Relaxed point defects in MnFe4Co6Si (Immm)

Each is one defect in a periodic cell, named by the atoms that it adds and removes. Nearby atoms may have rearranged, and its site needn't be the most stable one. Unless it was free, the lattice is the bulk crystal's, which may come from another functional.

Cu in place of one Mn atom (Co48CuFe32Mn7Si8, net moment 193.9 μB), relaxed in r2SCAN:
96
Lattice="-8.0056 5.6451 0 16.0112 0 0 0 0 -12.0407" pbc="T T T"
Fe 1.977 0.001 -10.078
Fe 14.039 0.001 -10.078
Fe 6.003 0.001 -10.047
Fe 10.013 0.001 -10.047
Co 0.002 1.445 -10.008
Co 4.002 1.426 -10.011
Co 8.008 1.423 -10.011
Co 12.015 1.426 -10.011
Fe -1.999 2.825 -10.035
Fe 2.004 2.825 -10.036
Fe 6.007 2.823 -10.036
Fe 10.01 2.823 -10.036
Co -4.004 4.222 -10.011
Co 0.003 4.225 -10.011
Co 4.009 4.222 -10.011
Co 8.008 4.203 -10.008
Co 2.005 1.395 -8.052
Co 14.011 1.395 -8.052
Co -6 4.253 -8.052
Co 6.006 4.253 -8.052
Fe 0.003 0.002 -8.034
Fe 4.001 0.001 -8.03
Fe 8.008 0.001 -8.022
Fe 12.015 0.001 -8.03
Co 6.006 1.398 -8.047
Co 10.01 1.398 -8.047
Fe -4 2.824 -8.012
Fe 0.003 2.818 -8.018
Fe 4.005 2.824 -8.012
Fe 8.008 2.83 -8.018
Co -1.999 4.25 -8.047
Co 2.005 4.25 -8.047
Si 2.005 0.001 -6.019
Si 6.008 0.001 -6.019
Si 10.009 0.001 -6.019
Si 14.012 0.001 -6.019
Co 0.003 1.372 -6.019
Co 4.007 1.375 -6.019
Co 8.008 1.377 -6.019
Co 12.01 1.375 -6.019
Mn -1.997 2.82 -6.019
Mn 2.002 2.82 -6.019
Mn 6.009 2.828 -6.019
Mn 10.008 2.828 -6.019
Co -3.999 4.273 -6.019
Co 0.003 4.271 -6.019
Co 4.004 4.273 -6.019
Co 8.008 4.276 -6.019
Fe 0.003 0.002 -4.004
Fe 4.001 0.001 -4.008
Fe 8.008 0.001 -4.016
Fe 12.015 0.001 -4.008
Co 2.005 1.395 -3.987
Co 6.006 1.398 -3.992
Co 10.01 1.398 -3.992
Co 14.011 1.395 -3.987
Fe -4 2.824 -4.026
Fe 0.003 2.818 -4.021
Fe 4.005 2.824 -4.026
Fe 8.008 2.83 -4.021
Co -1.999 4.25 -3.992
Co -6.001 4.253 -3.987
Co 2.005 4.25 -3.992
Co 6.006 4.253 -3.987
Fe 1.977 0.001 -1.961
Fe 6.003 0.001 -1.992
Fe 10.013 0.002 -1.992
Fe 14.039 0.001 -1.961
Co 0.002 1.445 -2.03
Co 4.002 1.426 -2.028
Co 8.008 1.423 -2.028
Co 12.015 1.426 -2.028
Fe -1.999 2.825 -2.003
Fe 2.004 2.825 -2.003
Fe 6.007 2.823 -2.003
Fe 10.01 2.823 -2.003
Co -4.004 4.222 -2.028
Co 0.003 4.225 -2.028
Co 4.009 4.222 -2.027
Co 8.008 4.204 -2.03
Cu 0.002 0.001 0.001
Mn 3.999 0.001 0.001
Mn 8.008 0.001 0.001
Mn 12.018 0.001 0.001
Co 6.004 1.445 0.001
Co 10.012 1.445 0.001
Co -2.008 1.47 0.001
Co 2.013 1.47 0.001
Si -4 2.824 0.001
Si 0.003 2.831 0.001
Si 4.005 2.824 0.001
Si 8.008 2.817 0.001
Co -2.001 4.203 0.001
Co 2.007 4.203 0.001
Co 5.998 4.178 0.001
Co 10.019 4.178 0.001

Cu in place of one Fe atom (Co48CuFe31Mn8Si8, net moment 192.9 μB), relaxed in r2SCAN:
96
Lattice="-8.0056 5.6451 0 16.0112 0 0 0 0 -12.0407" pbc="T T T"
Mn 0.033 0 -12.013
Mn 3.97 0 -12.013
Mn 8.004 0 -12.038
Mn 12.01 0 -12.038
Co 10.007 1.44 -12.039
Si 0.001 2.825 -12.033
Si 4.002 2.825 -12.033
Si 8.007 2.82 -12.033
Si 12.007 2.82 -12.033
Co 2.001 4.205 -12.039
Cu 2.001 0 -10.074
Fe 5.998 0 -10.048
Fe 10.007 0 -10.048
Fe 14.016 0 -10.048
Co 8.008 1.42 -10.009
Co 12.006 1.42 -10.009
Co -0.032 1.458 -10.01
Co 4.035 1.458 -10.01
Fe -2.001 2.823 -10.031
Fe 2.001 2.781 -10.038
Fe 6.004 2.823 -10.031
Fe 10.007 2.864 -10.038
Co -3.971 4.187 -10.01
Co 0.002 4.225 -10.009
Co 4.001 4.225 -10.009
Co 7.973 4.187 -10.01
Fe 0.031 0 -8.061
Fe 3.972 0 -8.061
Fe 8.004 0 -8.027
Fe 12.01 0 -8.027
Co 2.001 1.42 -8.019
Co 6.003 1.394 -8.044
Co 10.007 1.395 -8.048
Co 14.011 1.394 -8.044
Fe -4.003 2.823 -8.014
Fe 0.001 2.822 -8.014
Fe 4.002 2.822 -8.014
Fe 8.006 2.823 -8.014
Co 2.001 4.25 -8.048
Co 10.007 4.225 -8.019
Co -2.002 4.251 -8.044
Co 6.005 4.251 -8.044
Si 2.001 0 -6.033
Si 6.001 0 -6.025
Si 10.007 0 -6.026
Si 14.013 0 -6.025
Co -0.003 1.373 -6.02
Co 4.006 1.373 -6.02
Co 8.005 1.373 -6.017
Co 12.009 1.373 -6.017
Mn -2.001 2.823 -6.021
Mn 2.001 2.821 -6.024
Mn 6.004 2.823 -6.021
Mn 10.007 2.824 -6.024
Co -3.999 4.272 -6.02
Co -0.001 4.272 -6.017
Co 4.004 4.272 -6.017
Co 8.002 4.272 -6.02
Fe 0 0 -4.016
Fe 4.003 0 -4.016
Fe 8.005 0 -4.013
Fe 12.009 0 -4.013
Co 2.001 1.396 -3.994
Co 6.005 1.397 -3.99
Co 10.007 1.394 -3.996
Co 14.009 1.397 -3.99
Fe -4.004 2.825 -4.029
Fe 0.002 2.82 -4.029
Fe 4.001 2.82 -4.029
Fe 8.007 2.825 -4.029
Co -6.004 4.25 -3.994
Co -2.001 4.248 -3.99
Co 6.004 4.248 -3.99
Co 2.001 4.251 -3.996
Fe 2.001 0 -1.982
Fe 5.998 0 -1.986
Fe 10.007 0 -1.989
Fe 14.016 0 -1.986
Co -0.001 1.423 -2.027
Co 4.004 1.423 -2.027
Co 8.004 1.425 -2.028
Co 12.01 1.425 -2.028
Fe -2.001 2.823 -2.004
Fe 2.001 2.824 -2.008
Fe 6.004 2.823 -2.004
Fe 10.007 2.821 -2.008
Co -4.001 4.222 -2.027
Co -0.002 4.22 -2.028
Co 4.004 4.22 -2.028
Co 8.004 4.222 -2.027
Co -1.999 1.445 -0.003
Co 6.002 1.445 -0.003
Co 2.001 1.493 -0.043
Co -2.004 4.2 -0.003
Co 6.007 4.2 -0.003
Co 10.007 4.152 -0.043

Cu in place of one Co atom (Co47CuFe32Mn8Si8, net moment 197 μB), relaxed in r2SCAN:
96
Lattice="-8.0056 5.6451 0 16.0112 0 0 0 0 -12.0407" pbc="T T T"
Mn 4.002 0 -12.038
Mn 12.01 0 -12.038
Co -2.004 1.448 -12.037
Co 2.004 1.448 -12.037
Co 6.004 1.447 -12.039
Co 10.007 1.447 -12.039
Si 4.003 2.821 -12.038
Si 8.006 2.82 -12.038
Si 12.008 2.821 -12.038
Mn 0 5.644 -12.039
Cu 0 1.466 -10.092
Co 4.008 1.424 -10.008
Co 8.006 1.424 -10.011
Co 12.003 1.424 -10.008
Fe -2.025 2.83 -10.027
Fe 2.025 2.83 -10.027
Fe 6.004 2.821 -10.031
Fe 10.007 2.821 -10.031
Co -4.005 4.22 -10.008
Co 0 4.207 -10.012
Co 4.005 4.22 -10.008
Co 8.006 4.222 -10.008
Fe -5.997 5.64 -10.047
Fe -2 5.644 -10.046
Fe 2 5.644 -10.046
Fe 5.997 5.64 -10.047
Co 1.995 1.398 -8.054
Co 14.016 1.398 -8.054
Fe 0 0.002 -8.031
Fe 4.003 0 -8.024
Fe 12.008 0 -8.024
Co 6.005 1.395 -8.047
Co 10.006 1.395 -8.047
Fe 0 2.824 -8.004
Fe 4.007 2.823 -8.008
Fe 8.006 2.823 -8.01
Fe 12.005 2.823 -8.008
Co -6.004 4.247 -8.045
Co 6.004 4.247 -8.045
Co -2.003 4.25 -8.044
Co 2.003 4.25 -8.044
Fe 0 5.642 -8.026
Si 6.004 0 -6.019
Si 10.008 0 -6.019
Co 0 1.373 -6.016
Co 4.001 1.373 -6.019
Co 8.006 1.373 -6.021
Co 12.01 1.373 -6.019
Mn -2.001 2.822 -6.019
Mn 2.001 2.822 -6.019
Mn 6.004 2.822 -6.019
Mn 10.007 2.822 -6.019
Co -4.003 4.271 -6.018
Co 0 4.273 -6.015
Co 4.003 4.271 -6.018
Co 8.006 4.269 -6.019
Si -6.007 5.645 -6.021
Si 6.007 5.645 -6.021
Fe 4.002 0 -4.013
Fe 8.006 0.002 -4.015
Fe 12.009 0 -4.013
Co 2.001 1.395 -3.99
Co 6.004 1.396 -3.991
Co 10.008 1.396 -3.991
Co 14.01 1.395 -3.99
Fe -4.003 2.822 -4.028
Fe 0 2.822 -4.03
Fe 4.003 2.822 -4.028
Fe 8.006 2.821 -4.03
Co -6.004 4.248 -3.99
Co -2.001 4.249 -3.991
Co 2.001 4.249 -3.991
Co 6.004 4.248 -3.99
Fe 8.006 5.644 -4.016
Fe 6.003 0.001 -1.991
Fe 10.009 0.001 -1.991
Co 0 1.425 -2.029
Co 4.002 1.426 -2.028
Co 8.006 1.426 -2.028
Co 12.009 1.426 -2.028
Fe -2.002 2.822 -2.007
Fe 2.002 2.822 -2.007
Fe 6.004 2.821 -2.006
Fe 10.007 2.821 -2.006
Co -4.003 4.218 -2.028
Co 0 4.224 -2.036
Co 4.003 4.218 -2.028
Co 8.006 4.215 -2.032
Fe -6.003 5.644 -1.991
Fe 6.003 5.644 -1.991
Si 0 2.848 -0.04
Co -2.004 4.197 -0.002
Co 2.004 4.197 -0.002
Co 6.003 4.193 0
Co 10.008 4.193 0
Mn 8.006 5.628 -0.013

Cu in place of one Si atom (Co48CuFe32Mn8Si7, net moment 196.9 μB), relaxed in r2SCAN:
96
Lattice="-8.0056 5.6451 0 16.0112 0 0 0 0 -12.0407" pbc="T T T"
Fe 2.001 0 -10.048
Fe 6 0 -10.045
Fe 10.007 0 -10.048
Fe 14.014 0 -10.045
Co -0.004 1.426 -10.017
Co 4.007 1.426 -10.017
Co 8.005 1.424 -10.014
Co 12.009 1.424 -10.014
Fe -2.001 2.823 -10.032
Fe 2.001 2.825 -10.037
Fe 6.004 2.823 -10.032
Fe 10.007 2.821 -10.037
Co -3.998 4.22 -10.017
Co -0.001 4.221 -10.014
Co 4.004 4.221 -10.014
Co 8.001 4.22 -10.017
Co 2.001 1.421 -8.094
Co 6.007 1.396 -8.054
Co 14.007 1.396 -8.054
Co -1.999 4.249 -8.054
Co 6.002 4.249 -8.054
Co 10.007 4.224 -8.094
Fe 0.019 0 -8.004
Fe 3.984 0 -8.004
Fe 8.006 0 -8.026
Fe 12.008 0 -8.026
Co 10.007 1.396 -8.047
Fe -4.004 2.829 -8.009
Fe 0.001 2.817 -8.009
Fe 4.002 2.817 -8.009
Fe 8.007 2.829 -8.009
Co 2.001 4.249 -8.047
Cu 2.001 0 -6.02
Si 6.014 0 -6.02
Si 10.007 0 -6.02
Si 14 0 -6.02
Co -0.047 1.397 -6.02
Co 4.05 1.397 -6.02
Co 8.009 1.374 -6.02
Co 12.005 1.374 -6.02
Mn -2.001 2.823 -6.02
Mn 2.001 2.793 -6.02
Mn 6.004 2.823 -6.02
Mn 10.007 2.852 -6.02
Co -3.956 4.248 -6.02
Co 7.959 4.248 -6.02
Co 0.003 4.271 -6.02
Co 4 4.271 -6.02
Fe 0.019 0 -4.037
Fe 3.984 0 -4.037
Fe 8.006 0 -4.015
Fe 12.008 0 -4.015
Co 6.007 1.396 -3.987
Co 10.007 1.396 -3.994
Co 14.007 1.396 -3.987
Fe -4.004 2.829 -4.032
Fe 0.001 2.817 -4.032
Fe 4.002 2.817 -4.032
Fe 8.007 2.829 -4.032
Co -1.999 4.249 -3.987
Co 2.001 4.249 -3.994
Co 6.002 4.249 -3.987
Co 2.001 1.421 -3.947
Co 10.007 4.224 -3.947
Fe 2.001 0 -1.993
Fe 6 0 -1.995
Fe 10.007 0 -1.993
Fe 14.014 0 -1.995
Co -0.004 1.426 -2.024
Co 4.007 1.426 -2.024
Co 8.005 1.424 -2.027
Co 12.009 1.424 -2.027
Fe -2.001 2.823 -2.009
Fe 2.001 2.825 -2.003
Fe 6.004 2.823 -2.009
Fe 10.007 2.821 -2.003
Co -3.998 4.22 -2.024
Co -0.001 4.221 -2.027
Co 4.004 4.221 -2.027
Co 8.001 4.22 -2.024
Mn 0.001 0 0
Mn 4.002 0 0
Mn 8.003 0 0
Mn 12.011 0 0
Co -2.002 1.45 0
Co 2.001 1.449 0
Co 6.004 1.45 0
Co 10.007 1.443 0
Si 0.002 2.823 0
Si 4.001 2.823 0
Si 8.007 2.822 0
Si 12.007 2.822 0
Co -2.001 4.196 0
Co 2.001 4.202 0
Co 6.004 4.196 0
Co 10.007 4.196 0
